Relaxed structures from a DFT study of a free-standing (001) film of 6 cation layers cut from tetragonal (P42/nmc) HfO2; indexed on a 3.6 × 3.6 × 5.2 Å cell, with 1 HCl taken up on each face per 25 Å² cell

They can include metastable forms, forms that only their symmetry keeps from distorting, and reference structures, such as a clean host or a free molecule. Many lattices were held, and may come from another functional. Learned potentials proposed many of the starting structures, and made any amorphous part.

A film (2 Cl, 2 H, 12 Hf and 24 O atoms), relaxed in r2SCAN+rVV10:
40
Lattice="5.0421 0 0 0 5.0421 0 0 0 31.6" pbc="T T F"
Cl 1.574 3.335 7.018
H 2.288 0.671 7.396
O 2.372 0.881 8.334
O 4.341 3.227 9.012
Hf 1.089 2.374 9.205
Hf 3.448 4.801 9.695
O 0.043 0.84 9.941
O 1.787 3.752 10.557
O 2.332 1.316 10.887
O 4.092 4.242 11.627
Hf 0.816 0.216 11.857
Hf 2.976 2.71 12.289
O 4.698 1.687 12.586
O 1.419 3.814 13.258
O 1.943 1.217 13.52
O 3.708 3.351 14.21
Hf 0.384 2.314 14.498
Hf 2.563 4.827 14.937
O 4.267 0.848 15.24
O 1.002 3.741 15.912
O 1.525 1.293 16.164
O 3.308 4.17 16.835
Hf 5.008 0.198 17.141
Hf 2.136 2.723 17.583
O 3.832 1.641 17.905
O 0.587 3.809 18.54
O 1.104 1.22 18.818
O 2.88 3.378 19.497
Hf 4.578 2.305 19.791
Hf 1.74 4.853 20.229
O 3.433 0.854 20.576
O 0.189 3.766 21.136
O 0.676 1.303 21.483
O 2.433 4.249 22.222
Hf 4.189 0.138 22.518
Hf 1.273 2.72 22.81
O 3.134 1.799 23.222
H 3.755 2.497 23.6
O 4.805 3.667 23.649
Cl 0.652 1.078 24.582

A film (2 Cl, 2 H, 12 Hf and 24 O atoms), relaxed in r2SCAN+rVV10:
40
Lattice="5.0421 0 0 0 5.0421 0 0 0 32.3" pbc="T T F"
Cl 1.979 3.743 7.023
H 4.645 3.224 7.499
O 4.414 3.151 8.436
O 1.912 1.033 8.864
Hf 2.847 4.376 9.223
Hf 0.462 1.962 9.738
O 4.269 0.433 10.144
O 1.522 3.596 10.538
O 4.019 3.092 11.044
O 1.272 1.182 11.518
Hf 0.063 4.614 11.959
Hf 2.611 2.393 12.369
O 3.907 0.889 12.966
O 1.537 3.914 13.2
O 4.059 3.505 13.694
O 1.663 1.452 14.13
Hf 2.997 0.011 14.658
Hf 0.373 2.664 15.036
O 1.746 3.936 15.733
O 3.862 1.477 15.9
O 4.218 4.039 16.333
O 1.176 1.729 16.824
Hf 2.756 2.931 17.329
Hf 5.007 0.393 17.685
O 1.508 4.223 18.22
O 3.445 1.447 18.642
O 3.892 3.937 19.012
O 0.75 1.176 19.531
Hf 2.367 0.007 19.973
Hf 4.562 2.502 20.384
O 1.163 3.664 20.771
O 3.032 1.441 21.317
O 3.547 4.009 21.734
O 0.338 1.766 22.255
Hf 1.906 2.947 22.592
Hf 4.295 0.3 23.086
O 0.985 4.44 23.404
O 3.058 1.837 23.908
H 3.137 2.061 24.845
Cl 3.701 4.429 25.277

A film (2 Cl, 2 H, 12 Hf and 24 O atoms), relaxed in r2SCAN+rVV10:
40
Lattice="5.0421 0 0 0 5.0421 0 0 0 31" pbc="T T F"
Cl 3.98 0.93 7.013
H 3.23 3.076 7.184
O 3.4 3.453 8.056
O 1.391 1.564 8.317
Hf 2.484 0.061 8.92
Hf 4.921 2.443 9.164
O 0.828 4.195 9.634
O 3.556 1.195 10.202
O 3.554 3.728 10.538
O 0.877 1.69 10.937
Hf 4.896 4.96 11.495
Hf 2.547 2.454 11.817
O 1.531 4.229 12.346
O 3.903 1.174 12.839
O 3.899 3.701 13.102
O 1.539 1.718 13.57
Hf 2.535 4.96 14.108
Hf 4.896 2.436 14.44
O 0.848 4.24 14.975
O 3.528 1.177 15.463
O 3.522 3.698 15.697
O 0.851 1.718 16.193
Hf 4.887 4.96 16.724
Hf 2.54 2.437 17.055
O 1.533 4.24 17.601
O 3.893 1.181 18.058
O 3.903 3.698 18.314
O 1.534 1.725 18.833
Hf 2.53 4.965 19.341
Hf 4.913 2.483 19.675
O 0.861 4.246 20.248
O 3.548 1.233 20.603
O 3.531 3.738 20.94
O 0.784 1.724 21.588
Hf 4.79 5.016 22.048
Hf 2.545 2.454 22.207
O 1.487 4.19 22.881
O 3.332 0.893 23.078
H 2.177 4.847 23.186
Cl 4.11 3.396 23.987

A film (2 Cl, 2 H, 12 Hf and 24 O atoms), relaxed in r2SCAN+rVV10:
40
Lattice="5.0421 0 0 0 5.0421 0 0 0 31.1" pbc="T T F"
Cl 4.085 1.092 6.975
H 1.936 1.834 7.149
O 1.562 1.667 8.023
O 3.453 3.68 8.28
Hf 4.954 2.585 8.885
Hf 2.573 0.147 9.13
O 0.821 4.239 9.601
O 3.822 1.512 10.168
O 1.289 1.513 10.506
O 3.327 4.191 10.903
Hf 0.056 0.172 11.462
Hf 2.562 2.521 11.784
O 0.788 3.537 12.313
O 3.842 1.165 12.807
O 1.316 1.17 13.07
O 3.3 3.528 13.536
Hf 0.056 2.532 14.077
Hf 2.582 0.173 14.408
O 0.779 4.218 14.943
O 3.842 1.54 15.433
O 1.321 1.54 15.667
O 3.3 4.218 16.158
Hf 0.061 0.174 16.693
Hf 2.577 2.532 17.024
O 0.778 3.529 17.564
O 3.837 1.17 18.03
O 1.321 1.165 18.294
O 3.308 3.538 18.788
Hf 0.041 2.522 19.317
Hf 2.577 0.172 19.639
O 0.806 4.192 20.198
O 3.809 1.514 20.595
O 1.3 1.513 20.933
O 3.342 4.241 21.5
Hf 0.051 0.148 21.97
Hf 2.432 2.586 22.216
O 0.931 3.68 22.821
O 4.083 1.668 23.078
H 4.456 1.836 23.952
Cl 1.564 1.092 24.125
